Relaxed structures: W(110) on YF3(001) (β-YF3 structure)

The metal film is strained to fit the substrate, and the learned potential PET-MAD placed it. DFT then relaxed the substrate's upper half and the film's two nearest planes, with the rest of the film rigid.

The substrate's slab alone (48 F and 16 Y atoms), relaxed in r2SCAN+rVV10:
64
Lattice="6.3644 0 0 0 13.6768 0 0 0 28.1093" pbc="T T F"
F 2.522 0.232 5.5
F 2.521 3.185 5.501
F 2.522 7.071 5.5
F 2.521 10.023 5.501
F 0.271 5.128 6.167
F 0.271 11.967 6.167
Y 3.981 1.709 6.3
Y 3.981 8.547 6.3
Y 2.377 5.128 6.665
Y 2.377 11.966 6.665
F 6.081 1.709 6.825
F 6.081 8.548 6.825
F 4.338 3.858 6.897
F 4.338 6.398 6.897
F 4.338 10.697 6.897
F 4.338 13.237 6.897
F 1.156 3.779 8.04
F 1.156 6.478 8.039
F 1.156 10.618 8.04
F 1.156 13.316 8.039
F 3.018 1.71 8.199
Y 5.627 5.129 8.245
F 3.018 8.548 8.199
Y 5.627 11.967 8.245
Y 0.832 1.71 8.853
Y 0.832 8.548 8.853
F 3.321 5.129 8.955
F 3.321 11.967 8.955
F 5.308 0.432 9.094
F 5.308 2.987 9.094
F 5.308 7.271 9.094
F 5.308 9.825 9.094
F 2.146 0.429 10.251
F 2.146 2.99 10.251
F 2.146 7.268 10.251
F 2.146 9.828 10.251
F 0.238 5.129 10.382
F 0.238 11.968 10.382
Y 3.988 1.71 10.508
Y 3.988 8.548 10.508
F 6.201 1.709 11.141
Y 2.464 5.129 11.101
F 6.201 8.548 11.141
Y 2.464 11.967 11.101
F 4.366 3.786 11.297
F 4.366 6.471 11.297
F 4.366 10.625 11.297
F 4.366 13.31 11.297
F 2.905 1.71 12.525
F 1.178 3.856 12.462
F 1.178 6.401 12.461
F 2.905 8.548 12.525
F 1.178 10.694 12.462
F 1.178 13.24 12.461
Y 5.582 5.128 12.679
Y 5.582 11.967 12.679
Y 0.797 1.709 13.042
Y 0.797 8.548 13.042
F 3.479 5.129 13.18
F 3.479 11.967 13.181
F 5.708 0.233 13.842
F 5.707 3.185 13.842
F 5.708 7.071 13.842
F 5.707 10.024 13.842

The strained film alone (48 W atoms), relaxed in r2SCAN+rVV10:
48
Lattice="6.3644 0 0 0 13.6768 0 0 0 28.1093" pbc="T T F"
W 2.267 0.86 16.233
W 5.449 0.86 16.233
W 0.676 3.139 16.233
W 3.858 3.139 16.233
W 2.267 5.419 16.233
W 5.449 5.419 16.233
W 0.676 7.698 16.233
W 3.858 7.698 16.233
W 2.267 9.977 16.233
W 5.449 9.977 16.233
W 0.676 12.257 16.233
W 3.858 12.257 16.233
W 0.679 0.859 18.363
W 3.861 0.859 18.363
W 2.27 3.139 18.363
W 5.452 3.139 18.363
W 0.679 5.418 18.363
W 3.861 5.418 18.363
W 2.27 7.698 18.363
W 5.452 7.698 18.363
W 0.679 9.977 18.363
W 3.861 9.977 18.363
W 2.27 12.257 18.363
W 5.452 12.257 18.363
W 2.27 0.859 20.588
W 5.452 0.859 20.588
W 0.679 3.139 20.588
W 3.861 3.139 20.588
W 2.27 5.418 20.588
W 5.452 5.418 20.588
W 0.679 7.698 20.588
W 3.861 7.698 20.588
W 2.27 9.977 20.588
W 5.452 9.977 20.588
W 0.679 12.257 20.588
W 3.861 12.257 20.588
W 0.679 0.859 22.823
W 3.861 0.859 22.823
W 2.27 3.139 22.823
W 5.452 3.139 22.823
W 0.679 5.418 22.823
W 3.861 5.418 22.823
W 2.27 7.698 22.823
W 5.452 7.698 22.823
W 0.679 9.977 22.823
W 3.861 9.977 22.823
W 2.27 12.257 22.823
W 5.452 12.257 22.823
